Relaxed point defects in W3O8Zn3 (P213)

Each is one defect in a periodic cell, named by the atoms that it adds and removes. Nearby atoms may have rearranged, and its site needn't be the most stable one. Unless it was free, the lattice is the bulk crystal's, which may come from another functional.

One Zn vacancy (O64W24Zn23, charge -2), loosely relaxed in r2SCAN:
111
Lattice="8.5278 8.5278 0 8.5278 0 -8.5278 0 8.5278 -8.5278" pbc="T T T"
Zn 8.626 8.621 -16.961
Zn 10.428 10.424 -15.16
Zn 15.185 14.673 -14.684
O 11.53 11.526 -14.057
Zn 9.78 7.285 -14.041
O 9.48 9.332 -13.909
W 11.854 13.548 -13.848
O 7.735 7.409 -13.736
W 13.551 11.737 -13.733
O 13.909 13.74 -13.604
W 7.48 9.461 -13.544
Zn 16.961 12.879 -12.881
Zn 12.681 8.427 -12.693
Zn 12.705 16.958 -12.705
O 9.645 7.591 -11.973
W 11.741 11.849 -12.035
O 11.435 9.763 -11.875
W 9.298 9.593 -11.832
O 9.617 11.767 -11.767
O 11.982 13.904 -11.844
W 7.595 7.768 -11.711
O 13.745 11.98 -11.679
O 7.605 5.619 -11.582
O 7.27 9.788 -11.525
Zn 14.045 14.043 -11.54
O 5.475 7.603 -11.436
Zn 10.889 6.629 -10.882
Zn 10.901 15.18 -10.911
Zn 6.179 10.887 -10.428
Zn 14.676 10.899 -10.402
O 9.534 10.02 -9.889
O 11.579 11.885 -9.907
O 9.791 5.532 -9.79
Zn 3.017 9.775 -9.772
O 9.792 14.084 -9.802
O 7.378 7.375 -9.68
Zn 11.501 9.745 -9.744
W 9.465 3.512 -9.579
O 3.321 7.73 -9.648
O 11.857 7.693 -9.63
W 9.484 12.042 -9.621
W 7.768 5.343 -9.461
O 5.622 5.473 -9.453
O 5.085 9.645 -9.467
O 13.583 9.624 -9.475
W 7.771 13.851 -9.482
O 7.43 11.854 -9.363
O 7.414 3.319 -9.325
W 5.344 7.597 -9.289
W 13.854 7.573 -9.285
Zn 4.365 12.675 -8.629
Zn 12.882 12.702 -8.625
W 9.594 5.226 -7.762
W 9.585 13.739 -7.785
O 11.692 9.442 -7.703
O 3.151 9.477 -7.724
O 9.338 3.15 -7.578
O 1.372 7.299 -7.599
W 12.046 7.437 -7.575
W 3.518 7.475 -7.595
O 9.356 11.691 -7.615
O 3.186 5.333 -7.458
O 10.024 7.167 -7.524
W 5.227 9.293 -7.468
W 13.74 9.269 -7.474
O 7.594 5.084 -7.413
O 11.769 5.289 -7.446
O 7.584 13.58 -7.433
O 5.191 2.886 -7.307
Zn 7.29 3.015 -7.279
O 5.537 7.265 -7.266
O 14.088 7.252 -7.265
O 5.184 11.431 -7.293
Zn 7.313 11.5 -7.311
O 7.303 0.927 -7.162
O 7.17 9.531 -7.036
Zn 10.376 10.375 -6.681
Zn 6.633 6.173 -6.168
O 1.224 5.188 -5.64
O 9.766 5.181 -5.623
Zn 9.748 7.31 -5.555
O 2.983 2.979 -5.549
O 3.333 7.142 -5.492
O 11.889 7.148 -5.48
O 9.443 9.353 -5.366
O 5.334 1.07 -5.344
W 3.308 5.012 -5.337
O 5.29 9.611 -5.291
O 7.146 3.038 -5.198
W 5.015 3.192 -5.224
O 7.697 7.426 -5.202
O 7.152 11.577 -5.17
O 5.363 5.198 -5.093
W 7.438 9.48 -5.015
Zn 8.43 4.363 -4.377
W 3.196 3.303 -3.517
O 9.627 7.581 -3.476
O 2.89 1.222 -3.342
O 3.436 5.359 -3.331
W 9.274 9.582 -3.317
O 1.076 3.183 -3.196
O 5.202 3.434 -3.17
W 7.577 7.77 -3.204
Zn 5.499 5.496 -3.03
O 7.583 5.634 -3.047
O 7.256 9.791 -2.972
O 5.483 7.582 -2.894
O 3.039 3.328 -1.386
O 0.931 1.367 -1.226
O 7.459 7.456 -1.074
O 5.635 5.477 -0.946

One Zn vacancy (O64W24Zn23, charge -1, atomic moments summing to 0.9 μB), loosely relaxed in r2SCAN:
111
Lattice="8.5278 8.5278 0 8.5278 0 -8.5278 0 8.5278 -8.5278" pbc="T T T"
Zn 8.62 8.62 -16.964
Zn 10.426 10.431 -15.156
Zn 15.178 14.664 -14.691
O 11.531 11.524 -14.058
Zn 9.766 7.294 -14.033
O 9.462 9.368 -13.89
W 11.851 13.548 -13.852
O 7.707 7.422 -13.729
W 13.551 11.735 -13.734
O 13.906 13.738 -13.605
W 7.467 9.467 -13.545
Zn 16.961 12.874 -12.886
Zn 12.685 8.429 -12.682
Zn 12.694 16.959 -12.715
W 11.74 11.846 -12.037
O 9.635 7.603 -11.945
O 11.429 9.759 -11.875
W 9.302 9.595 -11.818
O 9.611 11.749 -11.777
O 11.984 13.9 -11.848
W 7.587 7.758 -11.711
O 13.743 11.978 -11.68
O 7.603 5.621 -11.582
O 7.264 9.783 -11.519
Zn 14.043 14.034 -11.547
O 5.477 7.604 -11.444
Zn 10.897 6.627 -10.875
Zn 10.895 15.171 -10.928
Zn 6.182 10.903 -10.432
Zn 14.671 10.896 -10.403
O 9.526 10.012 -9.893
O 11.576 11.882 -9.909
O 9.787 5.532 -9.795
Zn 3.026 9.762 -9.761
O 9.795 14.086 -9.804
O 7.376 7.381 -9.68
Zn 11.503 9.746 -9.741
W 9.468 3.509 -9.584
O 3.342 7.685 -9.632
O 11.859 7.694 -9.627
W 9.487 12.048 -9.623
W 7.768 5.336 -9.466
O 5.611 5.483 -9.454
O 5.12 9.631 -9.454
O 13.582 9.624 -9.472
W 7.773 13.855 -9.484
O 7.434 11.857 -9.362
O 7.419 3.317 -9.332
W 5.36 7.589 -9.307
W 13.857 7.573 -9.287
Zn 4.371 12.683 -8.631
Zn 12.879 12.691 -8.626
W 9.594 5.232 -7.761
W 9.583 13.741 -7.787
O 11.693 9.438 -7.7
O 3.172 9.456 -7.679
O 9.355 3.156 -7.587
O 1.372 7.307 -7.589
W 12.047 7.432 -7.573
W 3.509 7.465 -7.588
O 9.358 11.693 -7.618
O 3.193 5.351 -7.468
O 10.018 7.164 -7.532
W 5.243 9.307 -7.462
W 13.742 9.27 -7.473
O 7.597 5.09 -7.418
O 11.76 5.284 -7.45
O 7.585 13.581 -7.434
O 5.195 2.889 -7.304
Zn 7.293 3.016 -7.281
O 5.54 7.269 -7.278
O 14.087 7.254 -7.266
O 5.185 11.428 -7.299
Zn 7.317 11.506 -7.309
O 7.308 0.931 -7.157
O 7.16 9.524 -7.051
Zn 10.374 10.371 -6.685
Zn 6.634 6.175 -6.167
O 2.98 2.98 -5.551
O 1.222 5.202 -5.638
O 9.763 5.181 -5.627
Zn 9.747 7.31 -5.559
O 11.885 7.146 -5.482
O 3.323 7.161 -5.503
O 9.44 9.354 -5.367
O 5.343 1.069 -5.336
W 3.305 5.01 -5.333
O 5.276 9.602 -5.315
O 7.154 3.031 -5.198
W 5.01 3.198 -5.226
O 7.695 7.43 -5.203
O 7.152 11.574 -5.175
O 5.36 5.201 -5.097
W 7.437 9.484 -5.009
Zn 8.43 4.37 -4.376
W 3.197 3.305 -3.518
O 9.627 7.584 -3.479
O 2.897 1.22 -3.326
O 3.436 5.362 -3.332
W 9.275 9.584 -3.318
O 1.077 3.185 -3.191
O 5.202 3.438 -3.172
W 7.576 7.77 -3.204
Zn 5.501 5.5 -3.031
O 7.585 5.635 -3.047
O 7.256 9.793 -2.973
O 5.484 7.585 -2.896
O 3.044 3.313 -1.377
O 0.949 1.36 -1.221
O 7.46 7.456 -1.077
O 5.638 5.479 -0.948

One W vacancy (O64W23Zn24, charge -2), loosely relaxed in r2SCAN:
111
Lattice="8.5278 8.5278 0 8.5278 0 -8.5278 0 8.5278 -8.5278" pbc="T T T"
Zn 8.631 8.633 -16.956
Zn 10.577 10.51 -15.076
Zn 15.082 14.658 -14.641
Zn 9.784 7.315 -14.046
O 11.7 11.6 -13.971
O 9.488 9.387 -13.909
O 7.707 7.427 -13.753
W 11.844 13.556 -13.774
O 13.731 13.751 -13.681
W 7.475 9.485 -13.555
Zn 17.005 12.857 -12.885
Zn 12.75 8.495 -12.742
Zn 12.694 16.95 -12.69
O 9.641 7.599 -11.989
W 11.723 11.908 -12.039
O 11.431 9.79 -11.891
W 7.582 7.765 -11.75
W 9.287 9.599 -11.85
O 11.933 13.951 -11.79
O 9.613 11.765 -11.707
Zn 14.063 13.904 -11.663
O 7.603 5.617 -11.586
O 13.558 11.918 -11.63
O 5.507 7.535 -11.47
O 7.259 9.795 -11.525
Zn 10.904 6.647 -10.9
Zn 10.846 15.197 -10.862
Zn 14.67 10.915 -10.468
Zn 6.15 10.896 -10.371
O 11.51 11.876 -9.875
O 9.801 5.532 -9.797
Zn 3.035 9.784 -9.754
Zn 11.55 9.799 -9.789
O 9.458 9.907 -9.769
O 9.771 14.072 -9.76
W 9.493 3.495 -9.578
O 7.466 7.431 -9.634
O 3.299 7.729 -9.633
O 11.835 7.734 -9.628
W 9.447 12.053 -9.557
W 7.775 5.305 -9.48
O 5.647 5.44 -9.516
O 5.072 9.561 -9.547
O 13.596 9.654 -9.465
W 7.746 13.872 -9.448
O 7.434 3.298 -9.341
W 5.307 7.539 -9.32
W 13.844 7.602 -9.282
O 7.417 11.874 -9.335
Zn 4.376 12.675 -8.588
Zn 12.877 12.703 -8.638
Zn 8.613 8.625 -8.462
W 9.598 5.211 -7.774
O 3.184 9.469 -7.693
O 11.665 9.488 -7.711
W 9.56 13.745 -7.746
O 9.392 3.159 -7.557
O 1.369 7.308 -7.585
O 9.891 7.299 -7.607
W 3.52 7.459 -7.593
W 12.024 7.478 -7.575
O 5.242 11.319 -7.567
O 9.294 11.699 -7.574
W 5.248 9.276 -7.493
W 13.721 9.298 -7.466
O 7.592 5.069 -7.42
O 3.177 5.318 -7.45
O 11.725 5.341 -7.445
O 7.557 13.641 -7.396
O 5.2 2.908 -7.296
Zn 7.307 3.016 -7.285
O 5.534 7.198 -7.316
O 14.047 7.284 -7.254
O 7.292 0.945 -7.157
O 7.333 9.428 -7.204
Zn 7.133 11.62 -7.185
Zn 10.384 10.449 -6.632
Zn 6.636 6.179 -6.157
O 1.247 5.224 -5.619
O 9.775 5.196 -5.616
O 3.003 2.999 -5.53
O 3.335 7.153 -5.496
O 11.818 7.167 -5.481
Zn 9.744 7.31 -5.53
O 5.476 9.327 -5.426
O 9.475 9.357 -5.356
O 5.341 1.074 -5.329
W 3.324 5.027 -5.32
O 7.168 3.049 -5.191
W 5.027 3.213 -5.205
O 7.708 7.421 -5.197
O 7.473 11.476 -5.234
O 5.379 5.213 -5.069
W 7.451 9.519 -5.064
Zn 8.427 4.394 -4.341
W 3.214 3.317 -3.501
O 9.652 7.545 -3.501
O 2.912 1.23 -3.328
O 3.451 5.374 -3.315
W 9.288 9.555 -3.305
O 1.106 3.188 -3.163
O 5.219 3.453 -3.151
W 7.602 7.794 -3.2
Zn 5.506 5.532 -3.012
O 7.587 5.642 -3.013
O 7.272 9.814 -3.002
O 5.483 7.617 -2.878
O 3.034 3.339 -1.376
O 0.949 1.384 -1.193
O 7.433 7.473 -1.038
O 5.611 5.52 -0.929

One W vacancy (O64W23Zn24, charge -1, atomic moments summing to 0.9 μB), loosely relaxed in r2SCAN:
111
Lattice="8.5278 8.5278 0 8.5278 0 -8.5278 0 8.5278 -8.5278" pbc="T T T"
Zn 8.632 8.628 -16.932
Zn 10.578 10.509 -15.074
Zn 15.082 14.665 -14.644
Zn 9.787 7.315 -14.046
O 11.701 11.607 -13.975
O 9.488 9.386 -13.912
O 7.709 7.424 -13.754
W 11.842 13.562 -13.784
O 13.725 13.756 -13.69
W 7.475 9.483 -13.555
Zn 17.011 12.877 -12.886
Zn 12.73 8.492 -12.741
Zn 12.707 16.95 -12.689
O 9.643 7.597 -11.99
W 11.719 11.904 -12.036
W 9.287 9.598 -11.852
O 11.435 9.787 -11.897
W 7.584 7.766 -11.751
O 11.93 13.948 -11.801
O 9.614 11.763 -11.706
Zn 14.064 13.904 -11.669
O 7.604 5.611 -11.59
O 13.558 11.915 -11.649
O 5.508 7.532 -11.468
O 7.261 9.792 -11.527
Zn 10.902 6.642 -10.902
Zn 10.874 15.179 -10.843
Zn 14.659 10.923 -10.465
Zn 6.157 10.895 -10.375
O 11.511 11.877 -9.875
O 9.803 5.527 -9.793
Zn 11.55 9.801 -9.792
O 9.459 9.906 -9.77
O 9.773 14.07 -9.761
Zn 3.049 9.789 -9.75
W 9.494 3.498 -9.577
O 7.469 7.426 -9.633
O 3.309 7.731 -9.63
O 11.837 7.731 -9.63
W 9.45 12.052 -9.562
W 7.775 5.304 -9.483
O 5.648 5.442 -9.518
O 5.08 9.561 -9.547
O 13.598 9.65 -9.466
W 7.753 13.872 -9.451
O 7.436 3.294 -9.347
W 5.315 7.539 -9.319
W 13.838 7.599 -9.278
O 7.419 11.876 -9.339
Zn 4.374 12.674 -8.58
Zn 12.877 12.705 -8.637
Zn 8.617 8.623 -8.474
W 9.598 5.213 -7.769
O 3.185 9.47 -7.697
O 11.664 9.486 -7.714
W 9.568 13.748 -7.746
O 9.394 3.157 -7.562
O 1.376 7.309 -7.585
O 9.878 7.304 -7.585
W 3.527 7.461 -7.59
W 12.016 7.478 -7.576
O 5.244 11.314 -7.558
O 9.296 11.702 -7.578
W 5.248 9.272 -7.501
W 13.719 9.299 -7.465
O 7.593 5.065 -7.424
O 3.181 5.322 -7.448
O 11.719 5.345 -7.446
O 7.561 13.642 -7.396
O 5.2 2.906 -7.296
Zn 7.305 3.011 -7.288
O 5.542 7.199 -7.315
O 14.04 7.282 -7.257
O 7.291 0.94 -7.16
O 7.337 9.426 -7.197
Zn 7.131 11.632 -7.203
Zn 10.395 10.457 -6.644
Zn 6.632 6.16 -6.165
O 1.247 5.221 -5.62
O 9.759 5.226 -5.599
O 3.003 2.997 -5.528
O 3.342 7.154 -5.495
O 11.786 7.184 -5.47
Zn 9.733 7.317 -5.503
O 5.508 9.304 -5.411
O 5.34 1.072 -5.332
W 3.326 5.026 -5.321
O 9.455 9.392 -5.338
O 7.166 3.046 -5.195
W 5.028 3.208 -5.206
O 7.67 7.438 -5.176
O 7.508 11.447 -5.24
O 5.379 5.207 -5.067
W 7.432 9.531 -5.086
Zn 8.422 4.377 -4.339
W 3.217 3.315 -3.504
O 9.611 7.59 -3.391
O 2.898 1.221 -3.327
O 3.453 5.37 -3.315
W 9.297 9.581 -3.298
O 1.096 3.17 -3.179
O 5.218 3.445 -3.152
W 7.576 7.786 -3.191
Zn 5.502 5.512 -3.004
O 7.588 5.653 -3.02
O 7.263 9.822 -3.021
O 5.504 7.615 -2.895
O 3.032 3.334 -1.377
O 0.944 1.354 -1.226
O 7.455 7.489 -1.071
O 5.618 5.522 -0.928

One W vacancy (O64W23Zn24, charge -3, atomic moments summing to 0.9 μB), loosely relaxed in r2SCAN:
111
Lattice="8.5278 8.5278 0 8.5278 0 -8.5278 0 8.5278 -8.5278" pbc="T T T"
Zn 8.635 8.635 -16.954
Zn 10.577 10.519 -15.063
Zn 15.08 14.665 -14.636
Zn 9.788 7.317 -14.043
O 11.665 11.605 -13.956
O 9.483 9.384 -13.907
O 7.717 7.433 -13.758
W 11.824 13.574 -13.774
O 13.775 13.796 -13.651
W 7.472 9.485 -13.553
Zn 17.001 12.862 -12.882
Zn 12.742 8.515 -12.729
Zn 12.705 16.932 -12.695
O 9.635 7.594 -11.989
W 11.707 11.912 -12.033
O 11.41 9.755 -11.877
W 7.576 7.768 -11.753
W 9.284 9.602 -11.848
O 11.966 13.95 -11.771
O 9.562 11.742 -11.682
Zn 14.07 13.869 -11.686
O 7.617 5.625 -11.587
O 13.583 11.906 -11.608
O 5.51 7.553 -11.452
O 7.251 9.797 -11.526
Zn 10.903 6.649 -10.907
Zn 10.866 15.178 -10.873
Zn 14.673 10.911 -10.474
Zn 6.149 10.896 -10.365
O 9.801 5.53 -9.812
Zn 3.036 9.783 -9.752
Zn 11.552 9.802 -9.8
O 9.448 9.904 -9.76
O 11.497 11.87 -9.847
O 9.771 14.074 -9.76
W 9.491 3.5 -9.579
O 7.464 7.431 -9.633
O 3.297 7.728 -9.631
O 11.837 7.732 -9.636
W 9.443 12.052 -9.557
W 7.777 5.301 -9.491
O 5.654 5.449 -9.507
O 5.07 9.562 -9.541
O 13.594 9.654 -9.471
W 7.75 13.872 -9.444
O 7.436 3.292 -9.339
W 5.306 7.537 -9.317
W 13.845 7.608 -9.282
O 7.412 11.875 -9.33
Zn 12.88 12.703 -8.657
Zn 4.366 12.685 -8.57
Zn 8.609 8.621 -8.46
W 9.594 5.207 -7.779
O 3.181 9.469 -7.688
O 11.666 9.493 -7.716
W 9.561 13.746 -7.747
O 9.387 3.153 -7.563
O 1.374 7.311 -7.584
O 9.887 7.302 -7.618
W 3.526 7.461 -7.592
W 12.024 7.483 -7.579
O 5.241 11.316 -7.571
O 9.295 11.702 -7.57
O 3.182 5.319 -7.451
O 11.706 5.367 -7.479
W 5.244 9.274 -7.485
W 13.722 9.297 -7.475
O 7.582 5.067 -7.436
O 7.559 13.641 -7.393
O 5.2 2.91 -7.297
Zn 7.308 3.016 -7.286
O 5.538 7.197 -7.31
O 14.051 7.287 -7.262
O 7.294 0.944 -7.159
O 7.331 9.426 -7.202
Zn 7.12 11.636 -7.17
Zn 10.38 10.444 -6.633
Zn 6.647 6.173 -6.16
O 9.702 5.212 -5.66
O 1.252 5.224 -5.617
O 3.001 2.997 -5.532
O 3.34 7.152 -5.495
O 11.818 7.209 -5.506
Zn 9.752 7.289 -5.525
O 5.482 9.321 -5.419
O 9.479 9.346 -5.359
O 5.338 1.078 -5.335
W 3.328 5.026 -5.325
O 7.162 3.049 -5.195
W 5.025 3.212 -5.206
O 7.708 7.421 -5.196
O 7.493 11.468 -5.235
O 5.383 5.212 -5.071
W 7.456 9.514 -5.062
Zn 8.439 4.393 -4.346
W 3.218 3.313 -3.502
O 9.659 7.538 -3.496
O 2.919 1.227 -3.328
O 3.455 5.372 -3.317
W 9.295 9.548 -3.309
O 1.113 3.184 -3.168
O 5.222 3.451 -3.152
W 7.609 7.789 -3.199
Zn 5.509 5.531 -3.012
O 7.587 5.638 -3.011
O 7.286 9.806 -2.999
O 5.49 7.614 -2.88
O 3.038 3.337 -1.377
O 0.952 1.382 -1.195
O 7.439 7.475 -1.038
O 5.612 5.52 -0.929

One O vacancy (O63W24Zn24, charge -2), loosely relaxed in r2SCAN:
111
Lattice="8.5278 8.5278 0 8.5278 0 -8.5278 0 8.5278 -8.5278" pbc="T T T"
Zn 8.638 8.633 -16.945
Zn 10.404 10.406 -15.185
Zn 15.18 14.693 -14.657
O 11.511 11.51 -14.075
Zn 9.757 7.281 -14.015
O 9.464 9.324 -13.905
W 11.835 13.536 -13.861
W 13.536 11.724 -13.751
O 7.684 7.405 -13.639
O 13.885 13.723 -13.624
W 7.481 9.453 -13.492
Zn 16.968 12.876 -12.904
Zn 12.697 8.437 -12.705
Zn 12.681 16.966 -12.71
O 9.647 7.565 -11.973
W 11.728 11.831 -12.049
O 11.424 9.749 -11.861
O 11.964 13.882 -11.861
W 9.27 9.564 -11.828
O 9.604 11.73 -11.72
O 13.727 11.962 -11.702
O 7.582 5.574 -11.603
W 7.581 7.678 -11.553
Zn 14.028 14.025 -11.562
O 5.45 7.581 -11.48
O 7.259 9.78 -11.492
Zn 10.905 6.642 -10.885
Zn 10.928 15.174 -10.893
Zn 6.172 10.903 -10.412
Zn 14.694 10.925 -10.407
O 11.565 11.858 -9.909
O 9.782 5.564 -9.796
Zn 3.038 9.75 -9.772
Zn 11.511 9.758 -9.755
O 9.474 9.951 -9.761
O 9.803 14.075 -9.799
W 9.457 3.562 -9.577
O 3.416 7.678 -9.649
O 11.866 7.72 -9.631
W 9.481 12.039 -9.591
O 5.579 5.447 -9.477
W 7.681 5.496 -9.477
O 5.082 9.642 -9.492
O 13.612 9.642 -9.464
W 7.783 13.858 -9.466
O 7.408 3.415 -9.377
W 5.497 7.575 -9.38
W 13.862 7.589 -9.275
O 7.428 11.862 -9.334
Zn 8.295 8.279 -8.783
Zn 4.35 12.693 -8.619
Zn 12.877 12.677 -8.619
W 9.564 5.235 -7.785
W 9.597 13.749 -7.776
O 3.162 9.457 -7.721
O 11.707 9.474 -7.704
O 9.324 3.16 -7.591
O 1.399 7.304 -7.594
O 9.952 7.295 -7.583
W 3.568 7.475 -7.602
W 12.041 7.465 -7.577
O 9.355 11.705 -7.581
O 3.202 5.325 -7.457
O 11.733 5.337 -7.457
W 5.239 9.268 -7.493
W 13.75 9.279 -7.461
O 7.565 5.084 -7.413
O 7.594 13.611 -7.414
O 5.201 2.886 -7.29
Zn 7.283 3.039 -7.3
O 5.571 7.258 -7.277
O 14.077 7.257 -7.255
O 5.198 11.423 -7.307
Zn 7.304 11.511 -7.295
O 7.311 0.931 -7.131
O 7.3 9.471 -7.106
Zn 10.398 10.395 -6.66
Zn 6.646 6.169 -6.149
O 1.241 5.2 -5.641
O 9.75 5.197 -5.631
O 2.993 2.991 -5.536
O 11.86 7.149 -5.492
O 3.348 7.154 -5.505
Zn 9.762 7.301 -5.543
O 5.324 1.072 -5.328
W 3.326 5.019 -5.328
O 9.476 9.352 -5.35
O 5.337 9.598 -5.325
O 7.156 3.025 -5.185
W 5.021 3.198 -5.203
O 7.724 7.426 -5.191
O 7.151 11.565 -5.197
O 5.377 5.203 -5.073
W 7.467 9.479 -5.018
Zn 8.438 4.348 -4.361
W 3.201 3.322 -3.51
O 9.645 7.592 -3.444
O 2.889 1.238 -3.33
O 3.455 5.373 -3.323
W 9.284 9.597 -3.306
O 1.076 3.199 -3.203
O 5.205 3.451 -3.152
W 7.591 7.778 -3.194
Zn 5.513 5.51 -3.015
O 7.599 5.638 -3.03
O 7.261 9.799 -2.981
O 5.498 7.598 -2.887
O 3.022 3.337 -1.372
O 0.936 1.398 -1.215
O 7.469 7.467 -1.061
O 5.641 5.493 -0.929

One O vacancy (O63W24Zn24, charge -4, atomic moments summing to 1.8 μB), loosely relaxed in r2SCAN:
111
Lattice="8.5278 8.5278 0 8.5278 0 -8.5278 0 8.5278 -8.5278" pbc="T T T"
Zn 8.597 8.611 -16.947
Zn 10.47 10.465 -15.113
Zn 14.695 14.348 -14.501
O 11.612 11.638 -14.149
Zn 9.686 7.248 -14.041
O 9.475 9.323 -13.922
W 11.962 13.696 -13.896
W 13.633 11.918 -13.804
O 7.647 7.389 -13.709
W 7.449 9.438 -13.548
O 13.317 15.2 -13.328
Zn 16.874 12.926 -12.916
Zn 12.718 8.422 -12.704
W 11.738 11.865 -12.065
O 9.629 7.561 -11.985
W 9.287 9.577 -11.866
O 11.425 9.72 -11.896
O 11.831 13.878 -11.825
W 7.554 7.767 -11.721
O 9.578 11.705 -11.722
O 13.767 12.085 -11.702
Zn 13.948 14.158 -11.727
O 7.57 5.632 -11.536
O 7.271 9.804 -11.53
O 5.643 7.632 -11.192
Zn 10.879 6.624 -10.884
Zn 10.926 15.206 -10.862
Zn 14.656 10.929 -10.488
Zn 6.15 10.865 -10.414
O 11.563 11.859 -9.911
O 9.769 5.507 -9.798
Zn 3.054 9.747 -9.803
Zn 11.56 9.757 -9.827
O 9.459 9.908 -9.766
O 9.788 14.075 -9.787
W 9.459 3.488 -9.586
O 3.351 7.724 -9.596
O 11.857 7.678 -9.634
W 9.482 12.037 -9.598
W 7.746 5.3 -9.471
O 7.51 7.424 -9.515
O 13.602 9.66 -9.522
W 7.765 13.851 -9.462
O 5.631 5.485 -9.437
O 5.098 9.626 -9.419
O 7.431 11.837 -9.357
O 7.406 3.287 -9.345
W 13.86 7.591 -9.281
W 5.365 7.571 -9.22
Zn 4.358 12.698 -8.582
Zn 12.88 12.704 -8.644
Zn 8.633 8.642 -8.43
W 9.569 5.193 -7.763
O 11.656 9.522 -7.816
W 9.571 13.738 -7.773
O 3.165 9.468 -7.689
O 9.328 3.129 -7.579
O 1.364 7.293 -7.594
O 9.83 7.28 -7.63
O 9.344 11.682 -7.592
O 11.654 5.329 -7.537
W 3.51 7.466 -7.543
W 11.941 7.473 -7.524
W 13.704 9.269 -7.508
O 7.554 5.051 -7.418
O 3.188 5.329 -7.443
W 5.216 9.276 -7.41
O 7.585 13.631 -7.429
O 5.186 2.91 -7.306
Zn 7.27 2.991 -7.281
O 14.051 7.253 -7.288
O 5.234 11.383 -7.342
Zn 7.288 11.577 -7.281
O 7.292 0.918 -7.153
O 5.522 7.238 -7.182
O 7.316 9.455 -7.157
Zn 10.44 10.4 -6.656
Zn 6.683 6.15 -6.113
O 9.736 5.186 -5.652
O 1.223 5.177 -5.631
O 3 2.989 -5.539
O 3.295 7.137 -5.467
Zn 10.081 7.328 -5.484
O 9.454 9.382 -5.369
O 5.358 1.133 -5.325
W 3.312 5.014 -5.314
O 5.402 9.487 -5.32
O 7.161 3.048 -5.195
W 5.026 3.202 -5.209
O 7.799 7.401 -5.209
O 7.237 11.494 -5.212
O 5.367 5.212 -5.058
W 7.469 9.44 -5.024
Zn 12.376 8.353 -4.893
Zn 8.473 4.362 -4.375
W 3.194 3.294 -3.51
O 2.869 1.246 -3.355
O 9.661 7.591 -3.445
O 3.436 5.354 -3.307
W 9.284 9.592 -3.317
O 1.052 3.203 -3.198
O 5.197 3.427 -3.151
W 7.609 7.746 -3.216
Zn 5.499 5.495 -2.994
O 7.595 5.609 -3.044
O 7.249 9.763 -2.997
O 5.514 7.565 -2.911
O 3.028 3.309 -1.37
O 0.936 1.351 -1.216
O 7.483 7.427 -1.082
O 5.627 5.454 -0.93

One O vacancy (O63W24Zn24, charge -1, atomic moments summing to 0.9 μB), loosely relaxed in r2SCAN:
111
Lattice="8.5278 8.5278 0 8.5278 0 -8.5278 0 8.5278 -8.5278" pbc="T T T"
Zn 8.632 8.627 -16.952
Zn 10.411 10.411 -15.179
Zn 15.175 14.683 -14.672
O 11.516 11.513 -14.071
Zn 9.77 7.287 -14.025
O 9.462 9.344 -13.891
W 11.838 13.54 -13.856
O 7.697 7.408 -13.679
W 13.542 11.727 -13.748
O 13.89 13.727 -13.616
W 7.475 9.454 -13.506
Zn 16.965 12.883 -12.9
Zn 12.701 8.438 -12.701
Zn 12.683 16.963 -12.702
O 9.645 7.574 -11.986
W 11.731 11.835 -12.045
O 11.424 9.751 -11.858
O 11.97 13.886 -11.856
W 9.281 9.572 -11.819
O 9.604 11.721 -11.723
O 13.731 11.967 -11.697
O 7.585 5.609 -11.581
W 7.577 7.724 -11.634
Zn 14.027 14.024 -11.559
O 7.256 9.792 -11.503
O 5.472 7.584 -11.445
Zn 10.906 6.647 -10.896
Zn 10.912 15.169 -10.902
Zn 6.163 10.904 -10.408
Zn 14.683 10.909 -10.411
O 11.567 11.858 -9.906
O 9.793 5.555 -9.802
Zn 3.029 9.761 -9.768
Zn 11.515 9.759 -9.751
O 9.468 9.936 -9.76
O 9.801 14.07 -9.798
W 9.458 3.549 -9.583
O 3.376 7.689 -9.646
O 11.861 7.716 -9.63
W 9.48 12.037 -9.589
W 7.728 5.413 -9.48
O 5.614 5.469 -9.473
O 5.069 9.642 -9.484
O 13.605 9.637 -9.463
W 7.78 13.855 -9.468
O 7.411 3.373 -9.363
W 5.42 7.574 -9.333
W 13.858 7.585 -9.278
O 7.428 11.858 -9.337
Zn 8.285 8.282 -8.787
Zn 4.355 12.697 -8.618
Zn 12.885 12.68 -8.622
W 9.571 5.243 -7.777
W 9.596 13.746 -7.775
O 3.175 9.455 -7.705
O 11.704 9.472 -7.704
O 9.346 3.173 -7.595
O 1.399 7.307 -7.593
O 9.938 7.294 -7.588
W 3.555 7.47 -7.6
W 12.039 7.466 -7.577
O 9.356 11.703 -7.583
O 3.206 5.335 -7.462
O 11.723 5.333 -7.457
W 5.246 9.278 -7.486
W 13.747 9.28 -7.461
O 7.574 5.07 -7.414
O 7.595 13.605 -7.418
O 5.204 2.888 -7.289
Zn 7.289 3.029 -7.287
O 5.561 7.254 -7.266
O 14.073 7.257 -7.256
O 5.2 11.421 -7.306
Zn 7.308 11.515 -7.293
O 7.312 0.933 -7.133
O 7.299 9.467 -7.119
Zn 10.4 10.397 -6.658
Zn 6.65 6.16 -6.149
O 1.24 5.202 -5.638
O 9.751 5.199 -5.634
O 2.994 2.991 -5.536
O 3.349 7.159 -5.511
O 11.862 7.15 -5.49
Zn 9.763 7.305 -5.54
O 9.474 9.352 -5.352
O 5.334 1.067 -5.323
W 3.326 5.018 -5.328
O 5.332 9.598 -5.335
O 7.162 3.02 -5.183
W 5.02 3.198 -5.204
O 7.721 7.426 -5.196
O 7.154 11.567 -5.195
O 5.378 5.2 -5.075
W 7.467 9.478 -5.02
Zn 8.439 4.353 -4.357
W 3.202 3.322 -3.51
O 9.641 7.592 -3.45
O 2.891 1.238 -3.326
O 3.453 5.374 -3.326
W 9.284 9.594 -3.308
O 1.071 3.203 -3.192
O 5.204 3.45 -3.152
W 7.589 7.778 -3.199
Zn 5.512 5.509 -3.015
O 7.598 5.638 -3.032
O 7.26 9.799 -2.985
O 5.498 7.597 -2.889
O 3.017 3.339 -1.366
O 0.938 1.397 -1.214
O 7.466 7.463 -1.066
O 5.639 5.491 -0.929
